Relaxed surfaces of Zr2Ni12P7 (P-6)

Miller indices refer to the conventional cell with roughly a = 9.0 Å, c = 3.6 Å. A slab's termination, or an adsorbate's site, needn't be the most stable one. Unless it was free, the lattice is the bulk crystal's, which may come from another functional.

A (12-31) slab (48 Ni, 28 P and 8 Zr atoms), relaxed in RPBE with the first 48 atoms held:
84
Lattice="9.771 0 0 -1.5308 11.5093 0 0 0 23.2912" pbc="T T F"
P 3.388 9.6 6.22
P 5.735 3.341 6.439
P -0.648 6.407 6.402
P 2.593 4.563 6.465
Ni 1.488 2.565 6.718
Ni 4.761 0.328 6.847
Ni 7.182 1.729 6.831
Ni 7.667 4.377 6.779
Zr 2.002 7.207 6.856
Ni 1.337 10.114 6.943
Ni -0.722 8.559 6.97
Ni 5.364 10.577 6.95
Ni 7.072 6.923 7.058
Ni 4.919 5.344 7.226
Ni 4.782 8.129 7.178
P 2.651 0.819 7.342
P 9.145 2.673 7.269
Zr -1.523 11.501 7.303
Ni 0.511 4.792 7.383
Ni 3.826 2.919 7.461
P 6.894 9.114 7.489
P 6.293 0.581 8.547
Ni 2.755 5.007 8.734
P 6.898 5.474 8.668
P 0.717 8.856 8.662
Ni 6.063 3.121 8.818
P 3.913 6.986 8.795
Ni -0.739 6.758 8.902
Ni 8.563 4.138 9.125
Zr 3.355 9.72 9.051
Ni 4.248 1.074 9.215
Ni 8.259 1.568 9.197
Ni 0.581 11.076 9.221
Ni 8.41 9.367 9.329
Zr 1.342 2.457 9.433
Ni 6.27 7.772 9.431
Ni 6.156 10.534 9.398
P 0.755 5.194 9.703
Ni 1.861 7.272 9.688
P 3.987 3.34 9.798
Ni 5.063 5.375 9.846
P 9.726 0.065 9.948
P 7.635 3.038 10.843
Ni 4.097 7.464 11.031
P 8.24 7.931 10.965
P 2.059 11.313 10.959
Ni 7.405 5.578 11.115
P 5.255 9.443 11.092
Ni 0.577 9.165 11.152
Zr 6.224 0.675 11.364
Ni 0.116 6.553 11.442
Ni 3.425 2.018 11.5
Ni 5.55 3.508 11.501
Ni -0.166 4.022 11.489
Ni 1.5 0.229 11.616
Ni 7.528 10.192 11.636
Ni 8.976 1.449 11.691
Zr 2.698 4.906 11.708
Ni 3.254 9.72 11.949
P 2.084 7.674 12.013
P 5.376 5.791 12.118
Ni 6.388 7.859 12.095
P 1.27 2.479 12.336
Ni 3.529 0.116 13.323
Ni -1.005 8.101 13.27
Ni 5.443 9.941 13.34
P 4.908 2.323 13.37
P 9.005 5.569 13.353
Zr 7.535 3.226 13.475
P -0.098 10.445 13.477
P 8.148 0.565 13.695
Ni 1.281 6.514 13.728
Ni 1.521 9.045 13.707
Ni 0.566 1.017 13.831
Ni 0.739 4.069 13.846
Ni 4.797 4.538 13.814
Ni 6.907 6.056 13.791
Ni 2.874 2.863 13.855
Zr 4.083 7.404 13.884
Ni 5.97 0.596 14.074
P 6.687 8.25 14.347
P 3.402 10.097 14.31
Ni 7.703 10.22 14.267
P 2.723 5.034 14.556

A (12-31) slab (48 Ni, 28 P and 8 Zr atoms), relaxed in RPBE with the first 47 atoms held:
84
Lattice="9.771 0 0 -1.5308 11.5093 0 0 0 23.2912" pbc="T T F"
P 2.712 5.022 6.227
P 6.692 8.239 6.418
P 3.399 10.097 6.479
Ni 7.715 10.219 6.486
Ni 5.987 0.591 6.731
Ni 2.865 2.851 6.941
Zr 4.077 7.403 6.893
Ni 0.587 1.076 6.964
Ni 0.731 4.052 6.953
Ni 4.786 4.54 6.984
Ni 6.899 6.031 7.002
P 8.172 0.553 7.118
Ni 1.274 6.508 7.064
Ni 1.501 9.037 7.073
Zr 7.554 3.211 7.306
P -0.109 10.458 7.345
Ni 3.524 0.127 7.449
P 4.917 2.325 7.413
P 9.003 5.566 7.454
Ni -1.009 8.081 7.508
Ni 5.45 9.931 7.459
P 1.297 2.522 8.547
Ni 6.405 7.832 8.648
P 5.329 5.797 8.697
P 2.096 7.651 8.791
Ni 3.203 9.729 8.807
Ni 9.029 1.482 9.097
Zr 2.684 4.914 9.061
Ni 7.612 10.229 9.063
Ni 1.512 0.315 9.166
Ni 3.453 2.024 9.273
Ni 5.59 3.531 9.28
Ni -0.17 4.025 9.298
Zr 6.227 0.668 9.444
Ni 0.134 6.595 9.37
Ni 0.603 9.215 9.592
Ni 7.405 5.578 9.676
P 5.255 9.443 9.699
Ni 4.097 7.464 9.761
P 8.24 7.931 9.827
P 2.059 11.313 9.833
P 7.635 3.038 9.948
P 9.726 0.065 10.843
Ni 5.063 5.375 10.945
P 3.987 3.34 10.994
P 0.755 5.194 11.088
Ni 1.861 7.272 11.103
Zr 1.34 2.446 11.346
Ni 6.197 7.852 11.369
Ni 6.133 10.576 11.379
Ni 4.235 1.112 11.526
Ni 8.371 9.348 11.481
Ni 0.584 11.079 11.549
Ni 8.271 1.579 11.594
Ni 8.591 4.127 11.623
Zr 3.32 9.746 11.735
Ni 6.084 3.108 11.892
Ni -0.718 6.733 11.859
Ni 2.726 4.956 12.033
P 3.917 6.959 12.017
P 6.905 5.521 12.104
P 0.679 8.857 12.152
P 6.313 0.625 12.324
Ni 3.84 2.918 13.324
P 6.872 9.129 13.314
P 2.637 0.825 13.431
Ni 0.509 4.791 13.412
P 9.157 2.686 13.515
Zr 8.239 11.506 13.486
Ni 4.863 5.366 13.57
Ni 4.755 8.151 13.618
Ni 7.053 6.938 13.724
Ni -0.746 8.553 13.834
Ni 4.736 0.333 13.919
Zr 1.986 7.205 13.922
Ni 1.306 10.126 13.855
Ni 5.353 10.592 13.867
Ni 7.2 1.78 13.996
Ni 7.678 4.407 13.973
Ni 1.496 2.572 14.069
P 5.744 3.389 14.324
P 2.6 4.566 14.324
P -0.667 6.4 14.382
P 3.36 9.612 14.564

A (12-31) slab with N added as an adsorbate (1 N, 48 Ni, 28 P and 8 Zr atoms), relaxed in RPBE with the first 48 atoms held:
85
Lattice="9.771 0 0 -1.5308 11.5093 0 0 0 23.2912" pbc="T T F"
P 3.388 9.6 6.22
P 5.735 3.341 6.439
P -0.648 6.407 6.402
P 2.593 4.563 6.465
Ni 1.488 2.565 6.718
Ni 4.761 0.328 6.847
Ni 7.182 1.729 6.831
Ni 7.667 4.377 6.779
Zr 2.002 7.207 6.856
Ni 1.337 10.114 6.943
Ni -0.722 8.559 6.97
Ni 5.364 10.577 6.95
Ni 7.072 6.923 7.058
Ni 4.919 5.344 7.226
Ni 4.782 8.129 7.178
P 2.651 0.819 7.342
P 9.145 2.673 7.269
Zr -1.523 11.501 7.303
Ni 0.511 4.792 7.383
Ni 3.826 2.919 7.461
P 6.894 9.114 7.489
P 6.293 0.581 8.547
Ni 2.755 5.007 8.734
P 6.898 5.474 8.668
P 0.717 8.856 8.662
Ni 6.063 3.121 8.818
P 3.913 6.986 8.795
Ni -0.739 6.758 8.902
Ni 8.563 4.138 9.125
Zr 3.355 9.72 9.051
Ni 4.248 1.074 9.215
Ni 8.259 1.568 9.197
Ni 0.581 11.076 9.221
Ni 8.41 9.367 9.329
Zr 1.342 2.457 9.433
Ni 6.27 7.772 9.431
Ni 6.156 10.534 9.398
P 0.755 5.194 9.703
Ni 1.861 7.272 9.688
P 3.987 3.34 9.798
Ni 5.063 5.375 9.846
P 9.726 0.065 9.948
P 7.635 3.038 10.843
Ni 4.097 7.464 11.031
P 8.24 7.931 10.965
P 2.059 11.313 10.959
Ni 7.405 5.578 11.115
P 5.255 9.443 11.092
Ni 0.587 9.174 11.145
Zr 6.233 0.686 11.368
Ni 0.137 6.575 11.416
Ni 3.412 2.025 11.484
Ni 5.576 3.508 11.507
Ni -0.195 4.041 11.489
Ni 1.498 0.227 11.617
Ni 7.515 10.182 11.633
Ni 8.983 1.449 11.668
Zr 2.721 4.907 11.726
Ni 3.258 9.73 11.95
P 2.093 7.693 12.006
P 5.336 5.779 12.108
Ni 6.387 7.809 12.128
P 1.248 2.497 12.33
Ni 3.533 0.129 13.326
P 4.844 2.278 13.31
P -0.719 5.645 13.297
Ni -1.011 8.073 13.265
Ni 5.446 9.948 13.337
P -0.088 10.469 13.492
P 8.14 0.504 13.628
Zr 7.544 3.267 13.651
Ni 1.323 6.531 13.727
Ni 1.519 9.058 13.704
Ni 0.539 1.02 13.816
Ni 2.85 2.881 13.845
Ni 0.729 4.103 13.839
Ni 6.932 6.041 13.932
Zr 4.074 7.441 13.884
Ni 4.86 4.539 13.951
Ni 5.969 0.608 14.069
P 3.405 10.099 14.312
Ni 7.721 10.208 14.277
P 6.683 8.27 14.367
P 2.717 5.032 14.575
N 6.524 4.472 14.84

A (12-31) slab with N added as an adsorbate (1 N, 48 Ni, 28 P and 8 Zr atoms), relaxed in RPBE with the first 47 atoms held:
85
Lattice="9.771 0 0 -1.5308 11.5093 0 0 0 23.2912" pbc="T T F"
P 2.712 5.022 6.227
P 6.692 8.239 6.418
P 3.399 10.097 6.479
Ni 7.715 10.219 6.486
Ni 5.987 0.591 6.731
Ni 2.865 2.851 6.941
Zr 4.077 7.403 6.893
Ni 0.587 1.076 6.964
Ni 0.731 4.052 6.953
Ni 4.786 4.54 6.984
Ni 6.899 6.031 7.002
P 8.172 0.553 7.118
Ni 1.274 6.508 7.064
Ni 1.501 9.037 7.073
Zr 7.554 3.211 7.306
P -0.109 10.458 7.345
Ni 3.524 0.127 7.449
P 4.917 2.325 7.413
P 9.003 5.566 7.454
Ni -1.009 8.081 7.508
Ni 5.45 9.931 7.459
P 1.297 2.522 8.547
Ni 6.405 7.832 8.648
P 5.329 5.797 8.697
P 2.096 7.651 8.791
Ni 3.203 9.729 8.807
Ni 9.029 1.482 9.097
Zr 2.684 4.914 9.061
Ni 7.612 10.229 9.063
Ni 1.512 0.315 9.166
Ni 3.453 2.024 9.273
Ni 5.59 3.531 9.28
Ni -0.17 4.025 9.298
Zr 6.227 0.668 9.444
Ni 0.134 6.595 9.37
Ni 0.603 9.215 9.592
Ni 7.405 5.578 9.676
P 5.255 9.443 9.699
Ni 4.097 7.464 9.761
P 8.24 7.931 9.827
P 2.059 11.313 9.833
P 7.635 3.038 9.948
P 9.726 0.065 10.843
Ni 5.063 5.375 10.945
P 3.987 3.34 10.994
P 0.755 5.194 11.088
Ni 1.861 7.272 11.103
Zr 1.333 2.461 11.346
Ni 6.228 7.827 11.37
Ni 6.148 10.567 11.373
Ni 4.232 1.116 11.52
Ni 8.384 9.328 11.515
Ni 0.582 11.093 11.542
Ni 8.269 1.576 11.587
Ni 8.561 4.129 11.623
Zr 3.32 9.731 11.741
Ni 6.066 3.076 11.889
Ni -0.715 6.739 11.872
Ni 2.756 4.967 12.037
P 3.92 6.957 12.031
P 6.905 5.528 12.109
P 0.698 8.87 12.144
P 6.313 0.622 12.303
Ni 3.803 2.934 13.325
P 6.872 9.144 13.307
P 2.641 0.858 13.42
Ni 0.482 4.779 13.366
P 9.132 2.686 13.5
Ni 4.949 5.326 13.537
Zr -1.508 11.499 13.481
Ni 4.759 8.16 13.618
Ni 7.086 6.965 13.717
Ni 1.342 10.189 13.823
Ni 4.759 0.402 13.93
Ni -0.72 8.62 13.905
Ni 5.35 10.6 13.852
Ni 7.199 1.748 13.995
Ni 7.622 4.374 14.01
Zr 1.89 7.236 14.04
Ni 1.465 2.578 14.068
P 5.709 3.315 14.337
P 2.549 4.578 14.327
P -0.736 6.256 14.447
P 3.383 9.651 14.559
N 0.173 7.423 15.229

A (12-31) slab with N added as an adsorbate (1 N, 48 Ni, 28 P and 8 Zr atoms), relaxed in RPBE with the first 47 atoms held:
85
Lattice="9.771 0 0 -1.5308 11.5093 0 0 0 23.2912" pbc="T T F"
P 2.712 5.022 6.227
P 6.692 8.239 6.418
P 3.399 10.097 6.479
Ni 7.715 10.219 6.486
Ni 5.987 0.591 6.731
Ni 2.865 2.851 6.941
Zr 4.077 7.403 6.893
Ni 0.587 1.076 6.964
Ni 0.731 4.052 6.953
Ni 4.786 4.54 6.984
Ni 6.899 6.031 7.002
P 8.172 0.553 7.118
Ni 1.274 6.508 7.064
Ni 1.501 9.037 7.073
Zr 7.554 3.211 7.306
P -0.109 10.458 7.345
Ni 3.524 0.127 7.449
P 4.917 2.325 7.413
P 9.003 5.566 7.454
Ni -1.009 8.081 7.508
Ni 5.45 9.931 7.459
P 1.297 2.522 8.547
Ni 6.405 7.832 8.648
P 5.329 5.797 8.697
P 2.096 7.651 8.791
Ni 3.203 9.729 8.807
Ni 9.029 1.482 9.097
Zr 2.684 4.914 9.061
Ni 7.612 10.229 9.063
Ni 1.512 0.315 9.166
Ni 3.453 2.024 9.273
Ni 5.59 3.531 9.28
Ni -0.17 4.025 9.298
Zr 6.227 0.668 9.444
Ni 0.134 6.595 9.37
Ni 0.603 9.215 9.592
Ni 7.405 5.578 9.676
P 5.255 9.443 9.699
Ni 4.097 7.464 9.761
P 8.24 7.931 9.827
P 2.059 11.313 9.833
P 7.635 3.038 9.948
P 9.726 0.065 10.843
Ni 5.063 5.375 10.945
P 3.987 3.34 10.994
P 0.755 5.194 11.088
Ni 1.861 7.272 11.103
Ni 6.188 7.846 11.345
Zr 1.336 2.436 11.351
Ni 6.153 10.568 11.37
Ni 4.247 1.115 11.515
Ni 8.382 9.343 11.497
Ni 8.286 1.581 11.604
Ni 8.596 4.137 11.62
Ni 0.563 11.085 11.551
Zr 3.288 9.746 11.752
Ni 6.104 3.13 11.883
Ni 2.726 4.943 12.019
Ni -0.602 6.792 11.972
P 3.905 6.958 12.014
P 6.908 5.502 12.089
P 0.7 8.876 12.162
P 6.329 0.623 12.314
P 6.811 9.082 13.235
P 2.727 0.864 13.338
Ni 3.878 2.932 13.323
Ni 0.533 4.769 13.411
P 9.178 2.69 13.507
Ni 4.807 5.397 13.578
Ni 4.728 8.144 13.629
Ni 7.068 6.926 13.679
Zr -1.459 11.413 13.682
Ni 4.768 0.327 13.908
Zr 1.961 7.172 13.912
Ni 5.355 10.579 13.855
Ni 7.196 1.824 13.972
Ni 7.728 4.427 13.987
Ni -0.773 8.613 13.995
Ni 1.228 10.144 14.035
Ni 1.526 2.548 14.052
P 5.77 3.457 14.327
P 2.62 4.566 14.327
P -0.664 6.378 14.414
P 3.365 9.626 14.573
N -0.445 10.213 14.898
